Relaxed structures from a DFT study of an interstitial O2 molecule in amorphous In-Ga-Zn oxide (In:Ga:Zn = 2:1:3)

They can include metastable forms and reference structures, such as a clean host or a free molecule. Learned potentials proposed many of the starting structures, and made any amorphous part.

A periodic cell (Ga12In24O92Zn36, charge -2), relaxed in HSE06:
164
Lattice="12.7144 0 0 0 12.7144 0 0 0 12.7144" pbc="T T T"
O 1.772 3.18 0.111
O 9.625 3.476 0.12
Zn 10.149 10.978 0.142
O 12.116 11.198 0.368
O 9.091 0 0.6
Zn 12.682 9.24 0.624
O 11.826 1.484 0.688
Zn 7.689 9.174 0.666
Zn 9.879 1.809 0.991
Zn 5.238 11.154 1.032
O 5.76 0.263 1.146
In 3.436 4.197 1.075
O 2.268 5.956 1.079
Zn 10.112 7.453 1.055
O 1.826 9.289 1.051
Zn 4.55 7.449 1.194
O 1.866 0.455 1.256
O 9.616 9.409 1.294
Ga 0.084 12.673 1.255
Zn 0.248 2.955 1.361
O 11.828 4.6 1.438
O 6.467 7.882 1.51
In 7.081 5.889 1.575
Ga 0.454 5.988 1.579
O 12.067 7.555 1.553
O 4.997 5.535 1.858
O 7.135 10.629 1.867
O 9.038 6.088 2.141
In 7.552 0.019 2.154
O 4.26 10.474 2.579
Zn 2.504 1.4 2.889
O 9.751 2.368 2.885
O 3.629 3.263 2.923
O 6.957 1.886 2.95
In 10.42 4.497 3.011
In 2.53 9.326 2.953
O 12.238 12.49 2.995
O 1.018 2.706 3.114
O 4.277 7.902 3.167
In 6.045 9.215 3.23
O 0.683 5.644 3.438
In 9.148 10.133 3.367
Zn 10.638 0.753 3.536
Zn 11.932 7.964 3.545
O 9.061 12.231 3.548
Ga 4.857 6.178 3.619
Zn 5.181 2.253 3.812
O 7.941 8.537 3.804
O 3.927 0.814 4.01
In 2.195 4.375 3.992
O 1.023 8.43 3.976
Ga 8.08 2.725 4.082
O 6.59 6 4.148
O 10.78 6.41 4.164
O 10.811 9.339 4.34
O 8.752 4.456 4.39
In 8.645 6.706 4.409
O 2.143 10.872 4.46
O 6.132 10.854 4.493
In 4.161 11.589 4.492
Zn 0.04 2.492 4.78
O 11.326 3.698 4.839
O 3.719 5.522 4.84
In 0.342 11.939 4.818
O 6.245 3.069 5.27
O 11.172 0.323 5.429
O 1.184 1.075 5.379
In 12.289 5.593 5.428
O 8.769 1.962 5.631
O 8.687 10.539 5.703
O 1.173 4.156 5.835
Zn 6.459 4.906 5.943
In 1.397 8.989 5.925
In 9.075 12.576 5.886
Ga 6.78 10.732 6.236
In 9.669 3.813 6.329
Zn 3.939 6.82 6.284
O 3.38 8.627 6.309
In 10.116 9.182 6.291
O 12.641 10.53 6.27
O 0.316 7.212 6.479
O 8.977 7.413 6.482
O 4.448 11.207 6.54
O 7.048 12.657 6.479
Zn 6.824 1.847 6.641
O 6.095 9.014 6.72
Ga 1.825 1.52 7.014
O 5.632 6.252 7.144
Zn 11.476 1.062 7.173
O 7.962 4.632 7.189
O 11.116 5.101 7.207
O 3.053 2.831 7.387
Ga 2.075 4.356 7.432
Ga 4.5 9.46 7.592
O 2.86 5.976 7.747
O 9.892 0.021 7.925
In 7.203 7.652 7.873
O 0.268 1.852 8.023
O 10.438 2.661 7.965
Ga 3.957 12.238 7.962
O 2.201 12.702 7.954
Zn 10.156 6.415 8.13
Ga 12.562 10.334 8.097
O 7.349 10.895 8.09
O 1.243 9.164 8.195
O 10.816 9.644 8.196
O 5.03 0.915 8.41
In 0.872 6.951 8.458
O 7.598 1.899 8.564
Zn 6.76 0.012 8.744
Zn 11.918 3.699 8.675
O 0.877 4.714 8.826
O 7.583 9.68 8.814
Ga 9.339 1.564 8.897
Zn 7.299 3.938 8.871
Zn 4.104 2.466 9.14
In 4.522 6.048 9.078
O 4.232 8.265 9.113
O 4.298 10.81 9.056
O 8.95 7.416 9.233
Zn 1.032 0.612 9.431
O 5.381 4.001 9.421
O 11.665 7.069 9.382
O 12.362 11.628 9.354
Zn 10.383 11.722 9.518
Zn 2.567 9.21 9.705
O 6.319 6.871 9.798
In 10.409 8.678 10.102
O 2.397 2.304 10.165
O 8.583 4.542 10.204
O 1.713 7.451 10.323
O 9.95 0.904 10.524
Zn 7.705 10.268 10.644
O 6.952 12.034 10.62
O 11.99 3.401 10.716
Zn 4.899 11.605 10.74
In 1.429 4.084 10.846
O 3.418 5.145 10.896
In 8.057 6.478 10.934
Zn 5.459 8.397 10.936
O 9.684 10.557 10.915
O 2.132 10.538 11.005
Zn 12.652 7.308 11.138
Zn 0.318 11.047 11.213
O 0.575 0.457 11.291
Zn 11.658 1.584 11.376
Zn 5.266 4.382 11.355
O 4.246 0.537 11.526
O 12.002 9.075 11.469
Zn 8.26 0.414 11.561
O 7.44 8.584 11.584
O 7.136 1.947 11.834
Zn 8.03 3.606 11.805
Zn 2.566 6.623 11.871
In 10.995 4.784 12.043
O 0.255 5.646 12.023
O 9.954 6.65 11.983
In 2.39 1.251 12.05
O 4.984 10.242 12.091
O 4.022 7.829 12.178
O 6.865 5.237 12.321
Zn 3.106 9.677 12.396
Ga 5.531 1.444 12.499
O 4.702 3.076 12.667
